Relaxed structures: amorphous SiO2/HfO2 with an oxide layer of 50% Te and 50% V

Each slab has the added oxide between SiO2 below and HfO2 above. Learned potentials melted, quenched and relaxed it. DFT then relaxed only its middle, for up to 12 steps.

A slab (Hf24O114Si24Te4V4), relaxed in r2SCAN:
170
Lattice="10.5 0 0 0 10.5 0 0 0 30" pbc="T T F"
O 9.739 0.756 5.181
O 1.187 9.284 5.311
O 9.006 8.667 5.509
O 8.738 3.546 5.608
O 8.251 6.157 5.593
Si 10.173 9.781 5.768
O 3.973 8.956 5.91
O 6.047 0.08 6.026
O 2.245 6.961 5.968
Si 9.345 2.083 6.092
O 5.645 2.652 6.118
O 3.972 4.904 6.117
O 6.487 8.022 6.179
Si 2.411 8.58 6.183
Si 8.047 7.609 6.306
Si 8.325 4.835 6.53
O 3.032 2.526 6.636
Si 5.438 9.182 6.586
Si 4.377 3.445 6.749
Si 6.451 1.424 6.83
O 0.265 2.458 6.758
Si 2.793 5.747 6.896
O 8.058 1.578 6.952
Si 1.647 2.975 7.39
O 1.712 4.614 7.368
O 6.914 4.845 7.377
O 10.213 9.863 7.388
O 9.506 5.06 7.642
O 2.159 9.079 7.719
O 8.411 7.379 7.915
O 3.34 6.514 8.209
O 5.422 9.258 8.229
O 4.755 3.789 8.31
O 0.404 7.352 8.312
Si 0.667 8.96 8.332
O 5.941 1.275 8.363
Si 9.608 6.411 8.541
O 1.731 2.239 8.82
Si 6.05 4.673 8.758
Si 5.247 0.063 9.195
O 5.526 6.026 9.468
O 3.797 0.594 9.672
O 7.332 4.091 9.707
Si 3.994 6.537 9.681
O 0.584 9.315 9.907
O 9.264 5.965 10.044
O 10.237 3.604 10.146
Si 0.82 2.361 10.186
O 3.803 8.057 10.22
O 10.27 1.174 10.444
Si 8.807 4.423 10.41
O 6.009 10.095 10.534
O 8.587 9.798 10.644
O 3.368 5.571 10.857
Si 10.13 10.161 10.9
Si 3.325 1.044 11.189
O 2.034 2.076 11.249
Si 7.263 10.104 11.505
Si 3.263 8.555 11.675
O 2.778 10.08 11.777
O 4.554 1.695 11.951
O 8.525 4.372 11.991
O 2.159 7.43 12.158
O 7.321 1.007 12.328
Si 2.751 5.871 12.341
O 10.431 9.953 12.497
O 6.571 6.122 12.578
O 7.204 8.852 12.553
O 4.566 8.411 12.654
O 1.811 4.65 12.834
O 6.176 3.577 12.942
Si 7.336 4.725 13.026
V 6.053 7.695 13.171
Te 5.98 1.776 13.5
O 3.804 6.046 13.611
Te 10.329 8.736 13.987
V 1.823 3.536 14.327
O 8.039 4.993 14.426
O 2.776 2.061 14.543
O 0.317 3.192 14.619
O 6.12 7.839 14.771
O 7.326 2.042 14.882
O 8.722 9.334 14.865
O 1.695 7.259 14.95
V 2.972 6.288 15.206
O 0.499 9.937 15.308
O 4.254 10.01 15.382
O 2.372 4.648 15.588
V 3.615 1.002 15.831
Si 9.525 9.95 16.217
O 4.96 1.902 16.308
Te 8.328 4.607 16.303
O 3.973 7.003 16.328
O 9.097 6.322 16.433
O 6.476 4.656 16.645
Hf 6.992 1.618 16.834
Hf 5.358 8.555 16.756
O 8.945 0.797 16.881
O 2.704 0.68 17.2
O 6.726 7.412 17.328
O 6.396 10.297 17.289
O 9.623 8.887 17.368
Hf 8.497 7.187 18.262
O 7.229 2.78 18.408
O 4.605 8.947 18.599
O 4.299 3.621 18.699
Hf 5.972 4.689 18.735
Te 1.715 6.005 18.736
O 7.939 5.393 18.886
O 2.43 8.085 18.88
O 0.872 4.331 18.982
Hf 2.817 10.322 19.094
O 0.014 6.917 19.157
O 7.893 8.862 19.205
O 0.822 9.952 19.182
Hf 9.379 10.342 19.305
O 5.05 6.242 19.511
Hf 6.222 10.011 19.502
O 9.813 1.795 19.631
O 4.652 0.823 19.682
O 2.265 1.568 19.961
O 7.604 0.776 20.185
Hf 4.081 2.663 20.387
Hf 7.997 2.745 20.413
Hf 0.803 2.962 20.446
Hf 4.119 7.674 20.395
Hf 0.921 8.27 20.49
O 2.228 6.413 20.567
O 6.098 3.671 20.67
O 2.578 3.826 21.037
O 9.519 3.872 21.028
O 5.707 8.89 20.971
O 2.688 9.262 20.986
O 9.728 9.262 20.958
O 0.774 2.618 22.612
O 4.299 2.619 22.614
O 7.787 2.616 22.617
O 0.789 7.869 22.61
O 4.309 7.87 22.607
O 7.799 7.867 22.612
O 0.791 5.144 22.81
O 4.297 5.145 22.811
O 7.793 5.147 22.816
O 0.79 10.396 22.803
O 4.294 10.398 22.801
O 7.793 10.398 22.81
Hf 2.542 4.038 23.095
Hf 6.045 4.032 23.103
Hf 9.539 4.032 23.101
Hf 2.543 9.287 23.087
Hf 6.045 9.283 23.091
Hf 9.541 9.282 23.093
Hf 0.786 1.37 24.195
Hf 4.291 1.368 24.196
Hf 7.789 1.369 24.203
Hf 0.795 6.621 24.196
Hf 4.3 6.623 24.195
Hf 7.797 6.623 24.202
O 2.54 0.228 24.613
O 6.037 0.223 24.618
O 9.542 0.223 24.62
O 2.533 2.668 24.562
O 6.039 2.666 24.58
O 9.533 2.666 24.578
O 2.546 5.481 24.619
O 6.044 5.478 24.627
O 9.548 5.476 24.624
O 2.55 7.921 24.559
O 6.05 7.92 24.57
O 9.546 7.919 24.573

A slab (Hf24O114Si24Te4V4), relaxed in r2SCAN:
170
Lattice="10.5 0 0 0 10.5 0 0 0 30" pbc="T T F"
O 8.508 2.124 5.293
O 2.84 7.321 5.343
O 8 7.351 5.304
O 0.157 7.94 5.261
O 0.565 1.267 5.448
O 5.884 2.443 5.533
O 5.411 6.386 5.508
O 2.162 9.77 5.458
O 3.276 1.653 5.664
O 7.429 4.682 5.662
O 9.048 9.944 5.659
Si 1.643 8.293 5.841
Si 9.534 1 5.926
Si 9.2 8.319 5.91
Si 7.337 3.072 5.967
Si 6.974 6.236 5.98
Si 1.981 0.748 6.073
Si 3.934 6.487 6.203
O 3.195 5.057 6.428
Si 4.66 1.943 6.483
O 4.979 0.571 7.298
O 1.437 8.235 7.438
O 9.583 1.3 7.53
O 9.196 7.953 7.513
O 7.467 2.858 7.575
O 4.41 3.12 7.572
O 7.012 6.582 7.581
O 4.149 7.168 7.644
O 1.915 0.639 7.719
Si 3.121 4.091 7.716
O 1.792 3.168 7.848
O 7.395 0.229 8.145
Si 8.22 1.629 8.333
Si 8.152 7.243 8.541
Si 5.835 0.018 8.551
Si 1.863 1.843 8.81
O 5.354 9.029 8.926
Si 1.408 8.291 9.018
O 3.156 4.932 9.079
Si 4.303 7.811 9.101
O 8.656 6.021 9.489
O 0.868 6.867 9.586
O 7.698 8.384 9.603
O 2.918 8.513 9.565
O 0.462 9.404 9.735
O 3.203 1.862 9.758
O 8.472 2.143 9.82
O 5.773 0.949 9.871
O 0.67 1.804 9.892
O 4.644 6.624 10.182
Si 3.661 5.341 10.568
Si 8.612 5.767 11.094
O 4.197 3.916 11.194
Si 0.969 6.572 11.185
Si 7.699 8.602 11.21
Si 3.566 2.402 11.264
Si 8.382 2.691 11.331
Si 0.177 9.365 11.343
Si 6.048 0.768 11.448
O 8.009 4.287 11.421
O 2.343 5.781 11.433
Si 0.719 1.759 11.523
O 10.144 5.756 11.645
O 9.087 9.311 11.639
O 6.522 9.679 11.68
O 7.752 7.029 11.773
O 0.905 8.031 11.943
O 0.739 0.211 12.021
O 4.611 1.355 12.027
O 7.213 1.772 12.003
O 2.112 2.435 12.027
O 9.844 2.471 12.02
O 4.748 6.119 12.772
Te 5.84 5.887 14.157
O 5.357 4.07 14.653
O 2.705 1.529 15.136
O 3.412 8.962 15.055
O 6.167 8.732 15.203
O 8.882 8.663 15.331
Te 4.204 0.442 15.392
O 4.641 6.347 15.609
Te 0.339 8.338 15.719
O 0.981 10.075 15.768
O 8.695 2.623 15.995
V 3.589 7.659 16.113
V 7.425 9.048 16.182
O 5.282 1.887 16.271
V 5.202 3.592 16.354
O 2.012 7.138 16.387
O 7.427 0.261 16.557
O 0.932 3.2 16.655
Hf 1.583 1.22 16.86
V 8.566 1.516 17.111
O 3.443 0.216 17.175
O 3.804 4.047 17.219
O 6.556 4.127 17.174
O 10.141 0.923 17.513
O 4.15 8.231 17.594
O 10.419 8.333 17.555
O 7.191 8.299 17.714
Te 0.441 3.77 18.384
O 8.137 2.272 18.666
O 1.983 2.617 18.802
O 1.681 0.141 18.916
O 8.54 5.143 19.038
O 1.74 5.178 18.991
Hf 3.544 9.532 19.037
O 5.337 0.132 19.094
O 5.189 2.786 19.134
O 5.284 5.335 19.178
Hf 6.948 3.956 19.261
Hf 3.638 4.069 19.303
Hf 0.112 9.288 19.3
O 8.692 10.107 19.367
Hf 6.792 9.243 19.469
O 2.057 8.229 19.745
O 4.888 8.329 20.051
O 10.415 2.427 20.312
O 10.213 7.625 20.334
O 7.244 7.614 20.532
Hf 8.708 1.305 20.578
Hf 1.73 1.437 20.625
Hf 8.769 6.243 20.626
Hf 1.551 6.492 20.611
Hf 5.23 1.456 20.65
Hf 5.403 6.566 20.701
O 7.064 2.535 20.847
O 3.403 2.685 20.88
O 3.439 0.09 20.976
O 3.446 5.569 20.992
O 0.09 0.01 21.1
O 6.91 0.017 21.148
O 6.965 5.164 21.142
O 0.015 5.249 21.169
O 1.729 1.192 22.766
O 5.226 1.199 22.762
O 8.723 1.195 22.763
O 1.728 6.444 22.767
O 8.727 6.444 22.762
O 5.225 6.45 22.764
O 1.726 3.915 22.958
O 5.225 3.922 22.957
O 8.727 3.918 22.959
O 1.726 9.165 22.96
O 5.226 9.172 22.963
O 8.726 9.167 22.953
Hf 3.475 5.035 23.248
Hf 6.976 5.036 23.245
Hf 10.477 5.032 23.248
Hf 3.474 10.284 23.25
Hf 6.977 10.286 23.246
Hf 10.477 10.281 23.245
Hf 1.725 2.445 24.35
Hf 5.225 2.449 24.347
Hf 8.725 2.447 24.348
Hf 8.725 7.698 24.345
Hf 1.725 7.695 24.352
Hf 5.225 7.699 24.351
O 3.477 1.153 24.723
O 6.976 1.154 24.721
O 10.474 1.151 24.717
O 3.477 6.403 24.723
O 6.976 6.404 24.719
O 10.476 6.402 24.719
O 3.475 3.595 24.774
O 6.975 3.596 24.772
O 10.476 3.593 24.777
O 3.474 8.845 24.778
O 6.979 8.846 24.773
O 10.473 8.844 24.774

A slab (Hf24O114Si24Te4V4), relaxed in r2SCAN:
170
Lattice="10.5 0 0 0 10.5 0 0 0 30" pbc="T T F"
O 2.934 7.616 5.061
O 2.021 5.082 5.215
O 2.283 10.496 5.429
O 10.009 3.853 5.58
O 4.697 5.555 5.619
Si 3.159 6.142 5.745
O 1.854 2.555 5.835
O 7.084 4.106 5.836
Si 2.674 8.983 5.943
Si 1.091 3.98 6.013
O 6.705 0.15 6.194
Si 2.622 1.268 6.413
O 4.266 1.364 6.401
Si 8.585 3.684 6.426
O 9.384 10.019 6.39
Si 6.032 5.204 6.509
O 4.204 9.258 6.521
Si 5.177 0.056 6.8
O 8.49 2.088 6.77
O 6.965 6.523 6.763
O 1.292 8.655 6.775
Si 8.154 0.487 6.921
O 9.471 7.399 6.993
Si 10.236 8.835 7.186
O 2.877 6.383 7.332
O 1.141 4.42 7.579
O 8.774 4.814 7.607
Si 8.352 6.4 7.625
O 2.164 1.002 7.973
O 5.543 4.683 7.983
Si 2.068 5.465 8.396
O 5.476 10.496 8.363
O 8.065 0.122 8.499
O 10.206 9.215 8.766
O 3.144 4.517 9.083
O 8.146 6.72 9.202
Si 4.707 4.468 9.341
Si 6.738 0.395 9.394
Si 2.237 0.831 9.55
O 1.313 6.313 9.548
O 6.911 1.929 9.944
O 3.721 0.821 10.147
O 1.421 2.113 10.081
O 4.806 3.092 10.166
O 7.95 4.245 10.195
O 1.625 9.99 10.166
O 5.18 5.637 10.338
Si 0.065 9.584 10.288
Si 8.297 5.801 10.524
O 6.757 10.014 10.745
O 9.747 0.323 10.97
Si 0.846 5.823 11.039
Si 7.328 3.038 11.081
O 9.763 5.8 11.122
Si 4.248 1.946 11.166
O 1.407 4.36 11.276
O 0.008 8.347 11.329
Si 1.565 2.815 11.525
O 7.288 6.308 11.705
Si 5.87 5.506 11.793
O 5.273 1.171 12.131
O 8.358 2.292 12.078
O 3.057 2.521 12.101
O 6.282 3.923 12.083
Si 6.119 10.256 12.234
Si 9.624 1.286 12.287
O 1.502 6.534 12.35
O 5.326 8.859 12.413
O 0.439 2.218 12.485
O 4.854 6.279 12.792
O 2.904 8.489 12.928
Si 4.375 7.802 13.127
Te 0.897 8.127 13.133
O 6.977 10.493 13.542
O 9.563 0.46 13.661
O 9.896 6.828 13.806
O 4.516 7.815 14.773
Hf 8.285 0.057 15.106
Te 8.578 6.767 15.096
O 1.723 7.592 15.214
O 8.115 8.547 15.159
O 3.619 3.586 15.378
Te 5.152 2.193 15.58
Te 3.203 8.907 15.579
O 6.299 3.68 15.901
O 6.977 1.345 16.111
O 9.161 3.256 16.162
O 5.019 9.8 16.394
O 9.67 0.396 16.535
O 1.678 2.207 16.62
O 1.537 4.831 16.692
O 9.64 6.876 16.663
V 2.699 3.593 16.829
V 7.723 3.122 16.952
Hf 1.306 6.816 17.168
O 3.194 7.91 17.166
O 4.376 2.117 17.307
Hf 10.423 1.93 17.529
O 4.013 4.759 17.666
O 7.639 9.275 17.792
V 5.907 9.609 17.82
O 0.743 8.549 17.947
O 7.688 4.483 18.002
O 8.287 1.968 18.235
Hf 9.333 8.143 18.533
O 5.899 0.566 18.751
O 5.197 8.438 18.78
O 2.596 3.2 18.942
O 10.28 3.616 18.999
O 2.362 6.476 18.981
O 10.351 6.451 19.13
O 3.126 10.418 19.109
O 0.624 1.131 19.155
Hf 3.059 8.493 19.234
V 3.996 4.889 19.345
Hf 7.944 0.363 19.437
Hf 4.013 1.711 19.41
O 5.073 6.128 19.548
O 7.894 6.944 19.525
Hf 8.872 5.022 19.563
O 9.513 9.638 19.857
O 5.02 3.596 19.98
O 1.37 8.492 20.54
Hf 1.089 3.151 20.552
O 6.843 9.39 20.581
Hf 1.255 6.468 20.741
Hf 0.836 0 20.823
Hf 6.153 7.413 20.76
O 2.696 4.956 20.898
O 2.498 1.615 20.968
O 3.883 8.053 21.018
O 7.898 1.226 21.095
O 5.021 1.468 21.21
O 7.891 4.381 21.171
O 10.42 4.974 21.23
O 10.466 1.728 21.499
Hf 6.187 3.57 22.036
Hf 6.24 0.105 22.114
O 5.338 5.617 22.065
O 7.709 6.946 22.261
O 5.691 8.328 22.587
O 2.164 10.136 22.585
O 1.799 3.492 22.71
O 2.018 6.752 22.725
O 10.175 10.111 22.709
Hf 3.375 1.5 22.847
Hf 8.981 1.357 22.999
O 4.424 3.318 23
Hf 3.318 5.113 23.024
Hf 9.014 5.18 22.965
O 10.061 6.97 22.963
Hf 3.606 8.537 23.034
O 6.952 2.081 23.1
O 9.67 3.276 23.204
O 4.602 10.461 23.272
Hf 8.677 8.48 23.37
O 7.674 10.273 23.368
O 7.105 4.693 23.744
Hf 6.232 6.557 23.823
O 4.236 6.703 24.085
Hf 0.982 10.21 24.298
Hf 0.806 3.325 24.404
Hf 0.921 6.863 24.424
O 2.195 1.542 24.51
O 10.19 1.36 24.692
O 2.187 4.967 24.733
O 10.211 5.151 24.745
O 2.276 8.588 24.664
O 7.507 7.683 24.775
O 10.248 8.62 24.849

A slab (Hf24O114Si24Te4V4), relaxed in r2SCAN:
170
Lattice="10.5 0 0 0 10.5 0 0 0 30" pbc="T T F"
O 0.076 7.246 5.14
O 2.615 6.814 5.316
O 3.907 4.44 5.721
O 7.717 6.801 5.67
O 5.443 2.107 5.807
O 1.752 9.341 5.782
O 6.523 4.466 5.858
Si 1.427 7.761 5.892
O 3.986 0.092 5.966
O 5.176 6.732 5.958
Si 3.738 6.014 6.149
Si 9.23 7.217 6.069
O 6.92 10.473 6.152
Si 5.208 3.607 6.284
O 9.103 8.836 6.255
Si 6.545 5.991 6.425
Si 5.449 0.635 6.486
Si 2.524 10.424 6.714
O 1.488 1.186 6.94
Si 8.323 10.082 6.923
O 9.348 0.839 7.125
O 9.539 5.99 7.114
O 10.342 3.313 7.154
O 1.266 7.563 7.508
Si 0.108 1.765 7.634
O 3.376 6.123 7.734
O 5.057 3.62 7.9
Si 10.142 4.735 7.934
O 5.37 0.556 8.106
O 6.45 5.825 8.076
O 2.964 9.984 8.233
O 7.96 9.428 8.349
O 1.083 5.178 8.545
Si 2.001 6.512 8.505
Si 5.653 4.68 8.963
Si 4.172 0.146 9.111
O 0.243 1.717 9.243
O 9.173 4.547 9.228
Si 6.869 9.596 9.607
O 5.216 9.437 9.704
O 6.592 3.764 9.916
O 4.52 5.283 9.947
O 2.301 7.21 9.938
O 7.222 0.586 10.182
O 3.73 1.095 10.276
O 7.412 8.484 10.673
Si 0.184 2.003 10.841
Si 9.519 4.722 10.805
O 10.1 6.178 11.138
O 0.112 3.585 11.156
O 3.313 3.335 11.327
Si 4.083 4.732 11.418
O 9.39 1.311 11.492
Si 6.811 3.8 11.519
Si 7.818 1.002 11.615
O 1.503 1.42 11.559
Si 3.072 1.782 11.585
Si 2.564 7.241 11.553
O 8.202 4.574 11.742
O 2.957 5.723 11.994
O 6.975 2.298 12.131
O 3.809 8.127 12.114
O 5.518 4.516 12.182
O 1.21 7.765 12.296
Si 7.574 8.665 12.268
Si 10.274 7.022 12.512
O 7.628 10.26 12.632
O 9 8.019 12.71
O 3.752 1.296 12.961
O 6.318 8.073 13.079
Si 4.736 7.921 13.462
O 10.342 6.075 13.816
O 4.544 6.468 14.12
Te 4.859 1.813 14.476
O 4.375 3.614 14.514
O 4.299 9.12 14.522
O 7.147 0.154 15.62
Hf 3.916 5.323 15.644
V 0.286 6.234 15.555
O 3.571 1.082 15.694
O 2.016 5.991 15.715
Te 8.611 9.079 15.69
O 10.168 7.818 16.026
O 7.359 7.768 16.201
V 3.97 9.107 16.305
O 10.019 5.104 16.367
O 4.21 7.42 16.437
O 2.994 3.626 16.694
O 5.56 2.009 16.853
O 8.247 2.23 16.886
V 7.107 1.144 17.048
O 5.29 5.291 17.173
O 2.518 9.373 17.165
V 3.524 2.172 17.262
O 5.296 9.595 17.265
O 8.851 9.94 17.336
Hf 6.006 7.203 17.565
O 2.215 1.425 17.963
O 4.21 2.819 18.872
O 7.085 0.652 18.994
O 6.888 6.02 19.012
O 4.646 7.881 18.957
Hf 1.816 9.995 19.042
O 7.237 8.519 19.051
O 0.212 8.664 19.052
O 0.09 0.627 19.172
O 0.132 3.378 19.229
O 7.215 3.389 19.194
O 0.405 5.954 19.159
O 3.786 0.106 19.425
Te 8.957 4.435 19.387
Hf 5.466 4.464 19.369
Te 1.864 4.601 19.351
O 3.702 5.53 19.392
Hf 9.014 9.735 19.373
Hf 5.553 9.687 19.538
O 2.219 8.329 20.456
Hf 3.768 1.778 20.647
Hf 0.382 7.324 20.598
Hf 0.24 1.897 20.681
Hf 7.168 1.946 20.694
O 2.101 3.092 20.707
Hf 3.864 7.116 20.664
Hf 7.229 7.177 20.694
O 8.942 3.094 20.892
O 9.017 8.257 20.855
O 5.425 3.061 20.965
O 8.88 5.692 20.991
O 5.579 0.543 21.138
O 8.891 0.537 21.072
O 1.91 0.582 21.056
O 1.927 5.748 21.092
O 5.566 5.74 21.116
O 5.563 8.372 21.141
O 0.245 1.649 22.786
O 3.735 1.649 22.786
O 7.242 1.644 22.784
O 0.248 6.896 22.767
O 3.731 6.897 22.769
O 7.241 6.891 22.765
O 0.243 4.367 22.979
O 3.743 4.368 22.979
O 7.243 4.362 22.97
O 0.246 9.621 22.969
O 3.741 9.621 22.969
O 7.243 9.617 22.963
Hf 1.993 0.24 23.267
Hf 5.493 0.234 23.262
Hf 8.995 0.234 23.262
Hf 1.993 5.484 23.258
Hf 5.494 5.479 23.253
Hf 8.993 5.478 23.253
Hf 7.243 8.143 24.349
Hf 0.243 2.897 24.374
Hf 3.743 2.898 24.373
Hf 7.243 2.895 24.37
Hf 0.245 8.144 24.354
Hf 3.741 8.146 24.355
O 1.992 1.602 24.749
O 5.493 1.599 24.739
O 8.993 1.597 24.742
O 5.491 6.85 24.72
O 8.994 6.847 24.721
O 1.991 6.852 24.733
O 1.993 4.046 24.792
O 5.496 4.044 24.792
O 8.989 4.042 24.791
O 1.993 9.294 24.786
O 5.495 9.29 24.781
O 8.992 9.287 24.779

A slab (Hf24O114Si24Te4V4), relaxed in r2SCAN:
170
Lattice="10.5 0 0 0 10.5 0 0 0 30" pbc="T T F"
O 3.287 2.171 5.247
O 3.533 9.895 5.191
O 1.272 0.677 5.28
O 3.229 7.18 5.54
O 9.991 2.781 5.634
Si 2.821 0.724 5.794
O 2.45 4.68 5.757
O 5.011 3.895 5.934
O 9.232 0.253 5.983
Si 0.002 1.269 6.041
O 7.404 2.807 6.09
Si 3.462 3.5 6.154
Si 3.416 8.642 6.221
Si 2.376 6.126 6.452
Si 8.826 3.444 6.561
O 0.836 6.633 6.614
O 8.62 5.064 6.66
Si 6.089 3.212 6.938
O 1.993 8.897 7.017
O 7.237 9.408 7.108
O 4.726 8.61 7.154
Si 8.752 9.887 7.282
O 3.221 0.674 7.4
O 6.768 6.92 7.354
Si 0.744 7.982 7.544
O 9.786 8.64 7.455
O 0.48 1.343 7.6
O 5.498 1.942 7.76
O 3.233 3.182 7.753
Si 7.53 5.58 7.776
Si 6.188 8.374 7.772
O 6.457 4.384 7.989
O 3.021 6.167 7.966
O 9.069 2.975 8.103
Si 3.953 1.817 8.302
O 8.807 0.345 8.602
Si 9.789 1.639 8.661
O 8.306 5.987 9.149
O 1.123 7.55 9.084
Si 2.326 6.476 9.392
O 6.255 8.618 9.374
O 3.528 1.713 9.848
O 0.022 1.59 10.099
O 1.691 5.183 10.122
O 3.531 6.991 10.315
O 4.152 9.82 10.335
Si 8.42 6.091 10.739
Si 5.631 9.243 10.721
Si 3.406 0.59 11.011
O 8.719 3.005 10.983
O 9.87 5.581 11.249
O 7.271 5.144 11.41
O 8.362 7.594 11.407
O 6.445 10.49 11.398
Si 10.12 2.326 11.468
Si 0.855 4.993 11.492
O 1.956 0.171 11.623
O 6.291 2.676 11.842
O 0.755 3.422 11.816
Si 3.919 7.329 11.847
O 5.359 8.071 11.809
Si 7.57 3.644 11.919
O 4.249 1.118 12.285
Si 5.863 1.193 12.35
O 2.739 8.3 12.387
O 0.076 8.956 12.352
Si 1.637 9.44 12.648
O 1.456 5.815 12.742
O 4.025 5.994 12.765
O 9.831 1.528 12.864
Te 9.356 7.695 13.103
O 8.264 3.698 13.408
O 6.327 1.026 13.874
O 7.972 8.779 13.863
V 2.774 5.652 14.024
O 1.761 9.753 14.24
V 9.245 2.511 14.284
O 2.48 4.101 14.444
O 6.853 6.208 14.437
O 10.392 3.292 15.012
O 6.006 3.419 15.046
O 2.147 7.009 15.002
O 10.207 8.2 15.198
Si 6.497 1.866 15.26
O 4.349 5.661 15.313
O 5.521 8.528 15.269
V 5.909 5.15 15.426
O 8.13 1.882 15.511
V 1.329 8.494 15.454
Te 7.256 7.954 15.573
O 5.685 1.218 16.461
Te 2.891 3.594 16.841
O 6.482 5.527 16.982
O 1.661 8.956 17.002
O 7.005 9.441 17.038
O 1.778 2.134 17.087
O 1.852 5.099 17.145
Te 5.053 9.769 17.055
O 5.194 8.193 18.319
O 5.577 0.236 18.791
O 3.102 3.56 18.818
O 0.278 7.156 18.838
O 0.378 0.156 18.887
O 5.735 3.58 18.901
O 8.234 3.583 18.897
O 2.907 0.118 18.953
Hf 6.998 5.234 19.044
O 2.792 7.204 18.998
O 7.878 7.173 18.965
O 8.092 0.216 19.077
O 0.557 3.662 19.077
Hf 1.548 1.819 19.189
Hf 1.516 5.527 19.198
Hf 1.538 8.915 19.169
Hf 6.906 1.935 19.321
Hf 6.94 8.993 19.261
O 5.388 5.662 20.212
Hf 4.322 3.708 20.417
Hf 9.446 7.157 20.419
Hf 4.208 7.324 20.372
Hf 9.555 0.148 20.474
Hf 4.216 0.19 20.46
Hf 9.588 3.661 20.471
O 0.139 1.867 20.732
O 5.426 1.893 20.711
O 0.108 5.481 20.727
O 0.144 8.879 20.674
O 5.46 8.96 20.709
O 2.89 1.965 20.837
O 2.899 5.349 20.827
O 8.094 5.36 20.835
O 8.116 1.982 20.932
O 8.155 8.9 20.919
O 2.863 8.961 20.88
O 4.022 7.179 22.547
O 4.02 0.18 22.55
O 9.271 0.171 22.564
O 4.021 3.678 22.551
O 9.273 3.672 22.567
O 9.273 7.175 22.567
O 1.493 0.175 22.746
O 1.495 3.678 22.749
O 1.492 7.178 22.744
O 6.745 0.184 22.757
O 6.747 3.681 22.756
O 6.749 7.182 22.756
Hf 2.612 1.927 23.032
Hf 2.611 5.43 23.031
Hf 2.611 8.927 23.029
Hf 7.863 8.933 23.05
Hf 7.863 1.931 23.051
Hf 7.864 5.43 23.052
Hf 0.031 0.173 24.144
Hf 5.272 0.183 24.139
Hf 0.032 3.674 24.146
Hf 5.273 3.681 24.139
Hf 0.031 7.175 24.146
Hf 5.273 7.182 24.136
O 3.982 1.934 24.507
O 9.24 1.924 24.52
O 3.98 5.435 24.505
O 9.236 5.423 24.524
O 3.981 8.932 24.503
O 9.236 8.931 24.523
O 1.182 1.924 24.563
O 6.423 1.934 24.573
O 1.179 5.429 24.563
O 6.42 5.432 24.568
O 1.18 8.922 24.564
O 6.42 8.934 24.569
